Relaxed structures: R-3m AgScO2(0001) on Fd-3m Si(100)

10 cells of AgScO2(0001) on 6 of Si(100), with [1-540] along [01-3]; the film is strained by +1.8% and −2.0% in the plane and +0.2% along its normal. The learned potential PET-MAD placed the film on the substrate, for up to three pairs of terminations. DFT then relaxed up to 6 Å on each side of the interface, with the rest of the substrate held and the rest of the film rigid, and the same atoms of each slab alone.

The interface (30 Ag, 12 H, 60 O, 30 Sc and 102 Si atoms), relaxed in r2SCAN+rVV10:
234
Lattice="3.8403 7.6806 0 -7.6806 7.6806 0 0 0 56" pbc="T T F"
H -1.918 5.5 7.039
H 1.923 5.5 7.039
H -5.758 9.34 7.039
H -1.918 9.34 7.039
H 1.923 9.34 7.039
H -1.918 13.18 7.039
H -1.926 3.691 8.189
H -5.766 7.531 8.189
H -1.926 7.531 8.189
H 1.915 7.531 8.189
H -5.766 11.371 8.189
H -1.926 11.371 8.189
Si -1.921 2.223 8.413
Si -5.761 6.063 8.413
Si -1.921 6.063 8.413
Si 1.92 6.063 8.413
Si -5.761 9.904 8.413
Si -1.921 9.904 8.413
Si -0.001 1.896 9.704
Si -3.842 5.736 9.704
Si -0.001 5.736 9.704
Si -3.842 9.576 9.704
Si -0.001 9.576 9.704
Si -3.842 13.416 9.704
Si 0 3.818 11.06
Si -3.84 7.658 11.06
Si 0 7.658 11.06
Si -3.84 11.499 11.06
Si 0 11.499 11.06
Si -3.84 15.339 11.06
Si -1.921 3.842 12.416
Si 1.92 3.842 12.416
Si -5.761 7.683 12.416
Si -1.921 7.683 12.416
Si 1.92 7.683 12.416
Si -1.921 11.523 12.416
Si -1.92 1.92 13.771
Si -5.76 5.76 13.771
Si -1.92 5.76 13.771
Si 1.92 5.76 13.771
Si -5.76 9.601 13.771
Si -1.92 9.601 13.771
Si 0 1.92 15.129
Si -3.84 5.76 15.129
Si 0 5.76 15.129
Si -3.84 9.601 15.129
Si 0 9.601 15.129
Si -3.84 13.441 15.129
Si 0 0 16.486
Si -3.84 3.84 16.486
Si 0 3.84 16.486
Si -3.84 7.681 16.486
Si 0 7.681 16.486
Si -3.84 11.521 16.486
Si -1.92 3.84 17.844
Si 1.92 3.84 17.844
Si -5.76 7.681 17.844
Si -1.92 7.681 17.844
Si 1.92 7.681 17.844
Si -1.92 11.521 17.844
Si -1.92 1.92 19.202
Si -5.76 5.76 19.202
Si -1.92 5.76 19.202
Si 1.92 5.76 19.202
Si -5.76 9.601 19.202
Si -1.92 9.601 19.202
Si 0 1.92 20.56
Si -3.84 5.76 20.56
Si 0 5.76 20.56
Si -3.84 9.601 20.56
Si 0 9.601 20.56
Si -3.84 13.441 20.56
Si 0 0 21.917
Si -3.84 3.84 21.917
Si 0 3.84 21.917
Si -3.84 7.681 21.917
Si 0 7.681 21.917
Si -3.84 11.521 21.917
Si -1.92 3.84 23.275
Si 1.92 3.84 23.275
Si -5.76 7.681 23.275
Si -1.92 7.681 23.275
Si 1.92 7.681 23.275
Si -1.92 11.521 23.275
Si -1.92 1.92 24.633
Si -5.76 5.76 24.633
Si -1.92 5.76 24.633
Si 1.92 5.76 24.633
Si -5.76 9.601 24.633
Si -1.92 9.601 24.633
Si -0.006 1.82 25.936
Si -3.842 5.757 26.018
Si -0.008 5.79 25.98
Si -3.817 9.624 26.031
Si -0.007 9.673 25.957
Si -3.823 13.392 26.041
Si -0.002 3.763 27.178
Si 0.013 7.783 27.292
Si -3.804 7.688 27.367
Si -0.029 11.521 27.411
Si -3.86 15.317 27.402
Si -3.734 11.499 27.498
Si -1.869 3.681 28.598
Si 1.855 3.751 28.571
Si -5.711 7.733 28.705
Si -1.852 7.705 28.703
Si 1.85 7.722 28.737
Si -1.761 11.456 29.066
Si -1.124 5.668 29.468
Si 1.24 5.677 29.71
Si -2.44 13.498 29.878
Si -5.698 9.645 30.029
Si 1.884 9.62 30.131
Ag -3.524 10.469 30.945
Si -0.47 9.994 31.02
Ag -2.064 8.031 31.061
Ag -4.408 13.725 31.139
Ag 0.087 1.799 31.528
Ag -0.26 5.274 31.635
O -0.506 10.285 32.636
O -5.17 5.694 33.019
O -2.826 8.026 33.039
O -6.055 8.797 33.048
O 0.929 4.175 33.13
O -1.994 4.955 33.056
O 0.204 7.215 33.125
O -3.617 11.058 33.073
O -1.308 1.838 33.156
O -4.433 14.166 33.206
Sc -4.69 7.467 33.918
Sc -3.842 4.514 33.989
Sc -5.438 10.568 34.044
Sc -1.562 6.742 34.141
Sc 0.754 8.96 34.063
Sc -3.063 12.844 34.054
Sc -0.845 3.635 34.211
Sc 1.499 5.935 34.173
Sc -2.441 9.778 34.179
Sc -0.032 0.542 34.253
O -2.681 3.118 35.084
O -3.385 6.211 35.084
O -6.37 6.935 35.132
O -1.043 8.566 35.107
O -4.16 9.237 35.098
O -1.743 11.536 35.065
O -4.865 12.298 35.139
O 0.497 2.36 35.164
O -0.312 5.433 35.173
O 1.972 7.749 35.167
Ag 0.471 2.36 37.192
Ag -2.601 3.128 37.192
Ag -0.297 5.433 37.192
Ag -3.369 6.201 37.192
Ag -6.442 6.969 37.192
Ag 2.007 7.737 37.192
Ag -1.065 8.505 37.192
Ag -4.137 9.273 37.192
Ag -1.833 11.577 37.192
Ag -4.905 12.345 37.192
O 0.462 2.37 39.261
O -2.61 3.138 39.261
O -0.306 5.442 39.261
O -3.378 6.21 39.261
O -6.45 6.978 39.261
O 1.998 7.747 39.261
O -1.074 8.514 39.261
O -4.146 9.283 39.261
O -1.842 11.587 39.261
O -4.914 12.355 39.261
Sc -1.321 1.849 40.293
Sc 0.983 4.153 40.293
Sc -2.089 4.921 40.293
Sc -5.161 5.689 40.293
Sc 0.215 7.225 40.293
Sc -2.857 7.993 40.293
Sc -5.929 8.761 40.293
Sc -0.553 10.298 40.293
Sc -3.625 11.066 40.293
Sc -4.393 14.138 40.293
O -0.033 0.56 41.325
O -0.801 3.633 41.325
O -3.873 4.401 41.325
O 1.503 5.937 41.325
O -1.569 6.705 41.325
O -4.641 7.473 41.325
O 0.735 9.009 41.325
O -2.337 9.777 41.325
O -5.409 10.545 41.325
O -3.105 12.849 41.325
Ag -0.041 0.568 43.394
Ag -0.809 3.64 43.394
Ag -3.881 4.408 43.394
Ag 1.495 5.945 43.394
Ag -1.577 6.713 43.394
Ag -4.649 7.481 43.394
Ag 0.727 9.017 43.394
Ag -2.345 9.785 43.394
Ag -5.418 10.553 43.394
Ag -3.113 12.857 43.394
O -3.922 4.416 45.447
O 1.455 5.952 45.447
O -4.69 7.488 45.447
O 0.687 9.024 45.447
O -5.458 10.56 45.447
O -0.023 0.588 45.457
O -0.791 3.66 45.457
O -1.559 6.732 45.457
O -2.327 9.805 45.457
O -3.095 12.877 45.457
Sc -2.579 3.141 46.408
Sc -3.347 6.213 46.408
Sc 2.029 7.749 46.408
Sc -4.115 9.285 46.408
Sc -4.884 12.358 46.408
Sc 0.45 2.358 46.542
Sc -0.318 5.43 46.542
Sc -6.463 6.966 46.542
Sc -1.086 8.502 46.542
Sc -1.854 11.575 46.542
O -1.331 1.841 47.469
O -2.099 4.913 47.469
O -2.867 7.985 47.469
O -3.635 11.057 47.469
O -4.403 14.13 47.469
O 1.005 4.157 47.553
O -5.14 5.693 47.553
O 0.237 7.23 47.553
O -5.908 8.766 47.553
O -0.531 10.302 47.553
Ag -3.746 4.423 48.947
Ag 1.63 5.959 48.947
Ag -4.514 7.495 48.947
Ag 0.862 9.031 48.947
Ag -5.282 10.567 48.947

The strained slab of R-3m AgScO2(0001) alone (30 Ag, 60 O and 30 Sc atoms), relaxed in r2SCAN+rVV10:
120
Lattice="3.8403 7.6806 0 -7.6806 7.6806 0 0 0 30.72" pbc="T T F"
Ag 0.338 2.344 6.676
Ag -0.431 5.418 6.676
Ag -6.576 6.954 6.676
Ag -1.199 8.489 6.676
Ag -1.967 11.561 6.676
O 0.97 4.145 8.073
O -5.175 5.681 8.073
O 0.202 7.217 8.074
O -5.942 8.753 8.074
O -0.566 10.289 8.073
O -1.283 1.861 8.174
O -2.051 4.933 8.174
O -2.819 8.005 8.174
O -3.587 11.077 8.174
O -4.355 14.15 8.174
Sc -3.841 4.414 9.09
Sc 1.536 5.95 9.09
Sc -4.609 7.487 9.09
Sc 0.767 9.023 9.09
Sc -5.377 10.559 9.09
Sc -0.047 0.559 9.259
Sc -0.815 3.632 9.258
Sc -1.583 6.704 9.259
Sc -2.351 9.776 9.258
Sc -3.119 12.848 9.258
O 0.538 2.356 10.2
O -2.611 3.107 10.185
O -0.23 5.428 10.2
O -3.379 6.179 10.185
O -6.374 6.965 10.2
O 1.997 7.715 10.185
O -0.998 8.501 10.2
O -4.147 9.251 10.185
O -1.766 11.573 10.2
O -4.915 12.324 10.185
Ag 0.487 2.353 12.261
Ag -2.586 3.12 12.261
Ag -0.281 5.425 12.261
Ag -3.354 6.193 12.261
Ag -6.426 6.961 12.261
Ag 2.023 7.729 12.261
Ag -1.05 8.497 12.261
Ag -4.122 9.265 12.261
Ag -1.818 11.569 12.261
Ag -4.89 12.337 12.261
O 0.478 2.362 14.33
O -2.594 3.13 14.33
O -0.29 5.434 14.33
O -3.362 6.203 14.33
O -6.435 6.971 14.33
O 2.014 7.739 14.33
O -1.058 8.507 14.33
O -4.131 9.275 14.33
O -1.826 11.579 14.33
O -4.899 12.347 14.33
Sc -1.305 1.841 15.362
Sc 0.999 4.145 15.362
Sc -2.073 4.913 15.362
Sc -5.146 5.681 15.362
Sc 0.231 7.218 15.362
Sc -2.841 7.986 15.362
Sc -5.914 8.754 15.362
Sc -0.537 10.29 15.362
Sc -3.609 11.058 15.362
Sc -4.378 14.13 15.362
O -0.017 0.553 16.394
O -0.785 3.625 16.394
O -3.858 4.393 16.394
O 1.519 5.929 16.394
O -1.553 6.697 16.394
O -4.626 7.465 16.394
O 0.751 9.001 16.394
O -2.321 9.769 16.394
O -5.394 10.537 16.394
O -3.09 12.842 16.394
Ag -0.025 0.56 18.463
Ag -0.794 3.633 18.463
Ag -3.866 4.401 18.463
Ag 1.511 5.937 18.463
Ag -1.562 6.705 18.463
Ag -4.634 7.473 18.463
Ag 0.743 9.009 18.463
Ag -2.33 9.777 18.463
Ag -5.402 10.545 18.463
Ag -3.098 12.849 18.463
O -0.007 0.58 20.526
O -0.775 3.652 20.526
O -3.906 4.408 20.516
O 1.47 5.944 20.516
O -1.543 6.725 20.526
O -4.674 7.48 20.516
O 0.702 9.017 20.516
O -2.312 9.797 20.526
O -5.442 10.553 20.516
O -3.08 12.869 20.526
Sc -2.564 3.133 21.478
Sc -3.332 6.205 21.478
Sc 2.045 7.741 21.478
Sc -4.1 9.277 21.478
Sc -4.868 12.35 21.478
Sc 0.465 2.35 21.611
Sc -0.303 5.422 21.611
Sc -6.447 6.959 21.611
Sc -1.071 8.495 21.611
Sc -1.839 11.567 21.611
O -1.315 1.833 22.539
O -2.083 4.905 22.539
O -2.851 7.977 22.539
O -3.619 11.05 22.539
O -4.387 14.122 22.539
O 1.02 4.149 22.622
O -5.124 5.686 22.622
O 0.252 7.222 22.622
O -5.892 8.758 22.622
O -0.516 10.294 22.622
Ag -3.731 4.415 24.016
Ag 1.646 5.951 24.016
Ag -4.499 7.487 24.016
Ag 0.878 9.023 24.016
Ag -5.267 10.559 24.016
